Relaxed structures from a DFT study of these cases:
- Mg on Mo's site in MoSi2 (I4/mmm)
- Mg on Si's site in MoSi2 (I4/mmm)

They can include metastable forms and reference structures, such as a clean host or a free molecule. Learned potentials proposed many of the starting structures, and made any amorphous part.

A periodic cell (MgMo74Si150), relaxed in r2SCAN:
225
Lattice="-16.0086 0 0 0 16.0086 0 -8.0043 8.0043 -11.7282" pbc="T T T"
Si -19.203 9.615 -10.435
Si -16.009 9.608 -10.441
Si -12.814 9.615 -10.435
Si -22.353 9.664 -10.426
Si -9.664 9.664 -10.426
Si -22.402 12.814 -10.435
Si -19.2 12.817 -10.44
Si -16.009 12.809 -10.441
Si -12.817 12.817 -10.44
Si -9.615 12.814 -10.435
Si -22.41 16.009 -10.441
Si -19.208 16.009 -10.441
Si -16.009 16.009 -10.44
Si -12.809 16.009 -10.441
Si -9.608 16.009 -10.441
Si -22.402 19.203 -10.435
Si -19.2 19.2 -10.44
Si -16.009 19.208 -10.441
Si -12.817 19.2 -10.44
Si -9.615 19.203 -10.435
Si -22.353 22.353 -10.426
Si -19.203 22.402 -10.435
Si -16.009 22.41 -10.441
Si -12.814 22.402 -10.435
Si -9.664 22.353 -10.426
Si -20.808 8.004 -9.106
Si -17.609 8.004 -9.104
Si -14.408 8.004 -9.104
Si -11.209 8.004 -9.106
Si -8.004 8.004 -9.056
Si -20.8 11.217 -9.098
Si -17.606 11.208 -9.106
Si -14.411 11.208 -9.106
Si -11.217 11.217 -9.098
Si -8.004 11.209 -9.106
Si -20.809 14.411 -9.106
Si -17.608 14.409 -9.106
Si -14.409 14.409 -9.106
Si -11.208 14.411 -9.106
Si -8.004 14.408 -9.104
Si -20.809 17.606 -9.106
Si -17.608 17.608 -9.106
Si -14.409 17.608 -9.106
Si -11.208 17.606 -9.106
Si -8.004 17.609 -9.104
Si -20.8 20.8 -9.098
Si -17.606 20.809 -9.106
Si -14.411 20.809 -9.106
Si -11.217 20.8 -9.098
Si -8.004 20.808 -9.106
Mo -19.21 6.402 -7.817
Mo -16.009 6.404 -7.82
Mo -12.808 6.402 -7.817
Mo -9.608 6.401 -7.821
Mo -6.401 6.401 -7.821
Mo -19.21 9.606 -7.817
Mo -16.009 9.605 -7.82
Mo -12.808 9.606 -7.817
Mo -9.608 9.608 -7.821
Mo -6.401 9.608 -7.821
Mo -19.209 12.808 -7.819
Mo -16.009 12.808 -7.818
Mo -12.808 12.808 -7.819
Mo -9.606 12.808 -7.817
Mo -6.402 12.808 -7.817
Mo -19.21 16.009 -7.818
Mo -16.009 16.009 -7.813
Mo -12.808 16.009 -7.818
Mo -9.605 16.009 -7.82
Mo -6.404 16.009 -7.82
Mo -19.209 19.209 -7.819
Mo -16.009 19.21 -7.818
Mo -12.808 19.209 -7.819
Mo -9.606 19.21 -7.817
Mo -6.402 19.21 -7.817
Si -17.61 4.803 -6.532
Si -14.407 4.803 -6.532
Si -11.206 4.802 -6.527
Si -8.004 4.796 -6.527
Si -4.802 4.802 -6.527
Si -17.608 8.004 -6.53
Si -14.409 8.004 -6.53
Si -11.213 8.004 -6.527
Si -8.004 8.004 -6.526
Si -4.796 8.004 -6.527
Si -17.61 11.205 -6.532
Si -14.407 11.205 -6.532
Si -11.206 11.206 -6.527
Si -8.004 11.213 -6.527
Si -4.802 11.206 -6.527
Si -17.61 14.407 -6.532
Si -14.407 14.407 -6.532
Si -11.205 14.407 -6.532
Si -8.004 14.409 -6.53
Si -4.803 14.407 -6.532
Si -17.61 17.61 -6.532
Si -14.407 17.61 -6.532
Si -11.205 17.61 -6.532
Si -8.004 17.608 -6.53
Si -4.803 17.61 -6.532
Si -19.21 6.403 -5.196
Si -16.009 6.404 -5.198
Si -12.807 6.403 -5.196
Si -9.606 6.403 -5.197
Si -6.403 6.403 -5.197
Si -19.21 9.605 -5.196
Si -16.009 9.604 -5.198
Si -12.807 9.605 -5.196
Si -9.606 9.606 -5.197
Si -6.403 9.606 -5.197
Si -19.211 12.806 -5.201
Si -16.009 12.8 -5.202
Si -12.806 12.806 -5.201
Si -9.605 12.807 -5.196
Si -6.403 12.807 -5.196
Si -19.217 16.009 -5.202
Si -16.009 16.009 -5.202
Si -12.8 16.009 -5.202
Si -9.604 16.009 -5.198
Si -6.404 16.009 -5.198
Si -19.211 19.211 -5.201
Si -16.009 19.217 -5.202
Si -12.806 19.211 -5.201
Si -9.605 19.21 -5.196
Si -6.403 19.21 -5.196
Mo -17.61 4.803 -3.911
Mo -14.407 4.803 -3.911
Mo -11.205 4.803 -3.909
Mo -8.004 4.803 -3.91
Mo -4.803 4.803 -3.909
Mo -17.609 8.004 -3.908
Mo -14.408 8.004 -3.908
Mo -11.205 8.004 -3.91
Mo -8.004 8.004 -3.915
Mo -4.803 8.004 -3.91
Mo -17.61 11.205 -3.911
Mo -14.407 11.205 -3.911
Mo -11.205 11.205 -3.909
Mo -8.004 11.205 -3.91
Mo -4.803 11.205 -3.909
Mo -17.612 14.405 -3.908
Mo -14.405 14.405 -3.908
Mo -11.205 14.407 -3.911
Mo -8.004 14.408 -3.908
Mo -4.803 14.407 -3.911
Mo -17.612 17.612 -3.908
Mo -14.405 17.612 -3.908
Mo -11.205 17.61 -3.911
Mo -8.004 17.609 -3.908
Mo -4.803 17.61 -3.911
Si -16.009 16.009 -2.672
Si -16.009 3.205 -2.622
Si -12.795 3.213 -2.63
Si -9.602 3.204 -2.622
Si -6.407 3.204 -2.622
Si -3.213 3.213 -2.63
Si -16.009 6.404 -2.624
Si -12.805 6.407 -2.622
Si -9.604 6.405 -2.622
Si -6.405 6.405 -2.622
Si -3.204 6.407 -2.622
Si -16.009 9.605 -2.624
Si -12.805 9.602 -2.622
Si -9.604 9.604 -2.622
Si -6.405 9.604 -2.622
Si -3.204 9.602 -2.622
Si -16.009 12.804 -2.622
Si -12.795 12.795 -2.63
Si -9.602 12.805 -2.622
Si -6.407 12.805 -2.622
Si -3.213 12.795 -2.63
Si -12.804 16.009 -2.622
Si -9.605 16.009 -2.624
Si -6.404 16.009 -2.624
Si -3.205 16.009 -2.622
Si -11.199 1.611 -1.294
Si -8.004 1.603 -1.287
Si -4.809 1.611 -1.294
Si -14.348 1.66 -1.302
Si -1.66 1.66 -1.302
Si -14.398 4.809 -1.294
Si -11.196 4.813 -1.288
Si -8.004 4.805 -1.287
Si -4.813 4.813 -1.288
Si -1.611 4.809 -1.294
Si -14.405 8.004 -1.287
Si -11.204 8.004 -1.287
Si -8.004 8.004 -1.288
Si -4.805 8.004 -1.287
Si -1.603 8.004 -1.287
Si -14.398 11.199 -1.294
Si -11.196 11.196 -1.288
Si -8.004 11.204 -1.287
Si -4.813 11.196 -1.288
Si -1.611 11.199 -1.294
Si -14.348 14.348 -1.302
Si -1.66 14.348 -1.302
Si -11.199 14.398 -1.294
Si -8.004 14.405 -1.287
Si -4.809 14.398 -1.294
Mo -12.822 0 0
Mo -9.622 0 0
Mo -6.387 0 0
Mo -3.187 0 0
Mg 0 0 0
Mo -12.793 3.216 0
Mo -9.603 3.202 0
Mo -6.405 3.202 0
Mo -3.216 3.216 0
Mo 0 3.187 0
Mo -12.806 6.405 0
Mo -9.603 6.405 0
Mo -6.405 6.405 0
Mo -3.202 6.405 0
Mo 0 6.387 0
Mo -12.806 9.603 0
Mo -9.603 9.603 0
Mo -6.405 9.603 0
Mo -3.202 9.603 0
Mo 0 9.622 0
Mo -12.793 12.793 0
Mo -9.603 12.806 0
Mo -6.405 12.806 0
Mo -3.216 12.793 0
Mo 0 12.822 0

A periodic cell (MgMo75Si149), relaxed in r2SCAN:
225
Lattice="-16.0086 0 0 0 16.0086 0 -8.0043 8.0043 -11.7282" pbc="T T T"
Mo -23.965 8.052 -11.678
Mo -11.254 8.052 -11.678
Mo -23.965 20.763 -11.678
Mo -11.254 20.763 -11.678
Si -9.605 22.412 -10.46
Si -22.416 9.601 -10.435
Si -19.213 9.602 -10.441
Si -16.006 9.602 -10.441
Si -12.803 9.601 -10.435
Si -9.605 9.605 -10.43
Si -22.415 12.804 -10.441
Si -19.211 12.806 -10.442
Si -16.008 12.806 -10.442
Si -12.804 12.804 -10.441
Si -9.605 12.805 -10.439
Si -22.415 16.011 -10.441
Si -19.211 16.009 -10.442
Si -16.008 16.009 -10.442
Si -12.804 16.011 -10.441
Si -9.605 16.01 -10.439
Si -22.416 19.215 -10.435
Si -19.213 19.213 -10.441
Si -16.006 19.213 -10.441
Si -12.803 19.215 -10.435
Si -9.605 19.21 -10.43
Si -22.412 22.412 -10.43
Si -19.212 22.412 -10.439
Si -16.007 22.412 -10.439
Si -12.807 22.412 -10.43
Si -20.812 8.004 -9.106
Si -17.609 8.004 -9.108
Si -14.406 8.004 -9.106
Si -11.206 8.004 -9.103
Si -8.005 8.004 -9.103
Si -20.812 11.206 -9.109
Si -17.609 11.204 -9.11
Si -14.407 11.206 -9.109
Si -11.206 11.205 -9.106
Si -8.005 11.205 -9.106
Si -20.813 14.408 -9.11
Si -17.609 14.408 -9.11
Si -14.406 14.408 -9.11
Si -11.205 14.408 -9.108
Si -8.005 14.408 -9.108
Si -20.812 17.61 -9.109
Si -17.609 17.611 -9.11
Si -14.407 17.61 -9.109
Si -11.206 17.611 -9.106
Si -8.005 17.611 -9.106
Si -20.812 20.812 -9.106
Si -17.609 20.812 -9.108
Si -14.406 20.812 -9.106
Si -11.206 20.812 -9.103
Si -8.005 20.812 -9.103
Mo -19.209 6.403 -7.817
Mo -16.01 6.403 -7.817
Mo -12.811 6.403 -7.806
Mo -9.605 6.403 -7.822
Mo -6.399 6.403 -7.806
Mo -19.21 9.604 -7.82
Mo -16.009 9.604 -7.82
Mo -12.811 9.609 -7.812
Mo -9.605 9.61 -7.806
Mo -6.399 9.609 -7.812
Mo -19.213 12.804 -7.828
Mo -16.005 12.804 -7.828
Mo -12.806 12.807 -7.82
Mo -9.605 12.808 -7.817
Mo -6.405 12.807 -7.82
Mo -19.213 16.012 -7.828
Mo -16.005 16.012 -7.828
Mo -12.806 16.008 -7.82
Mo -9.605 16.007 -7.817
Mo -6.405 16.008 -7.82
Mo -19.21 19.211 -7.82
Mo -16.009 19.211 -7.82
Mo -12.811 19.206 -7.812
Mo -9.605 19.206 -7.806
Mo -6.399 19.206 -7.812
Si -17.609 4.803 -6.53
Si -14.408 4.802 -6.528
Si -11.207 4.801 -6.529
Si -8.003 4.801 -6.529
Si -4.802 4.802 -6.528
Si -17.609 8.004 -6.53
Si -14.408 8.005 -6.528
Si -11.207 8.006 -6.529
Si -8.003 8.006 -6.529
Si -4.802 8.005 -6.528
Si -17.609 11.205 -6.534
Si -14.408 11.206 -6.531
Si -11.206 11.207 -6.528
Si -8.004 11.207 -6.528
Si -4.803 11.206 -6.531
Si -17.609 14.408 -6.54
Si -14.407 14.408 -6.534
Si -11.206 14.408 -6.53
Si -8.004 14.408 -6.53
Si -4.804 14.408 -6.534
Si -17.609 17.61 -6.534
Si -14.408 17.609 -6.531
Si -11.206 17.609 -6.528
Si -8.004 17.609 -6.528
Si -4.803 17.609 -6.531
Si -19.209 6.403 -5.196
Si -16.009 6.403 -5.196
Si -12.809 6.403 -5.195
Si -9.605 6.403 -5.197
Si -6.401 6.403 -5.195
Si -19.209 9.604 -5.199
Si -16.01 9.604 -5.199
Si -12.807 9.605 -5.197
Si -9.605 9.607 -5.195
Si -6.404 9.605 -5.197
Si -19.21 12.808 -5.21
Si -16.009 12.808 -5.21
Si -12.805 12.808 -5.199
Si -9.605 12.808 -5.196
Si -6.405 12.808 -5.199
Si -19.21 16.008 -5.21
Si -16.009 16.008 -5.21
Si -12.805 16.008 -5.199
Si -9.605 16.008 -5.196
Si -6.405 16.008 -5.199
Si -19.209 19.212 -5.199
Si -16.01 19.212 -5.199
Si -12.807 19.21 -5.197
Si -9.605 19.208 -5.195
Si -6.404 19.21 -5.197
Mo -17.609 14.408 -3.994
Mo -17.609 4.806 -3.909
Mo -14.408 4.802 -3.908
Mo -11.206 4.803 -3.907
Mo -8.005 4.803 -3.907
Mo -4.802 4.802 -3.908
Mo -17.609 8.001 -3.909
Mo -14.408 8.005 -3.908
Mo -11.206 8.004 -3.907
Mo -8.005 8.004 -3.907
Mo -4.802 8.005 -3.908
Mo -17.609 11.192 -3.922
Mo -14.407 11.205 -3.911
Mo -11.206 11.206 -3.908
Mo -8.004 11.206 -3.908
Mo -4.803 11.205 -3.911
Mo -14.394 14.408 -3.922
Mo -11.203 14.408 -3.909
Mo -8.007 14.408 -3.909
Mo -4.816 14.408 -3.922
Mo -17.609 17.623 -3.922
Mo -14.407 17.61 -3.911
Mo -11.206 17.609 -3.908
Mo -8.004 17.609 -3.908
Mo -4.803 17.61 -3.911
Si -16.016 3.196 -2.617
Si -12.808 3.201 -2.62
Si -9.605 3.2 -2.62
Si -6.402 3.201 -2.62
Si -3.194 3.196 -2.617
Si -16.011 6.403 -2.619
Si -12.809 6.403 -2.62
Si -9.605 6.403 -2.62
Si -6.402 6.403 -2.62
Si -3.2 6.403 -2.619
Si -16.016 9.611 -2.617
Si -12.808 9.606 -2.62
Si -9.605 9.607 -2.62
Si -6.402 9.606 -2.62
Si -3.194 9.611 -2.617
Si -16.006 12.804 -2.642
Si -12.812 12.814 -2.617
Si -9.605 12.809 -2.619
Si -6.398 12.814 -2.617
Si -3.204 12.804 -2.642
Si -16.006 16.011 -2.642
Si -12.812 16.001 -2.617
Si -9.605 16.006 -2.619
Si -6.398 16.001 -2.617
Si -3.204 16.011 -2.642
Si -14.405 1.603 -1.288
Si -11.208 1.597 -1.288
Si -8.002 1.597 -1.288
Si -4.805 1.603 -1.288
Si -1.601 1.553 -1.28
Si -14.411 4.8 -1.288
Si -11.207 4.801 -1.288
Si -8.003 4.801 -1.288
Si -4.799 4.8 -1.288
Si -1.601 4.798 -1.287
Si -14.411 8.006 -1.288
Si -11.207 8.006 -1.288
Si -8.003 8.006 -1.288
Si -4.799 8.006 -1.288
Si -1.601 8.009 -1.287
Si -14.405 11.204 -1.288
Si -11.208 11.209 -1.288
Si -8.002 11.209 -1.288
Si -4.805 11.204 -1.288
Si -1.601 11.254 -1.28
Si -14.456 14.408 -1.28
Si -11.21 14.408 -1.287
Si -8 14.408 -1.287
Si -4.755 14.408 -1.28
Mg -1.601 14.408 -1.32
Mo -12.798 -0.002 0
Mo -9.605 0 0.001
Mo -6.412 -0.002 0
Mo -12.805 3.204 0
Mo -9.605 3.201 -0.001
Mo -6.405 3.204 0
Mo -3.2 3.21 0
Mo -0.002 3.21 0
Mo -12.808 6.403 -0.001
Mo -9.605 6.403 -0.002
Mo -6.403 6.403 -0.001
Mo -3.202 6.403 0.001
Mo 0 6.403 0.001
Mo -12.805 9.603 0
Mo -9.605 9.606 -0.001
Mo -6.405 9.603 0
Mo -3.2 9.597 0
Mo -0.002 9.597 0
Mo -12.798 12.809 0
Mo -9.605 12.807 0.001
Mo -6.412 12.809 0
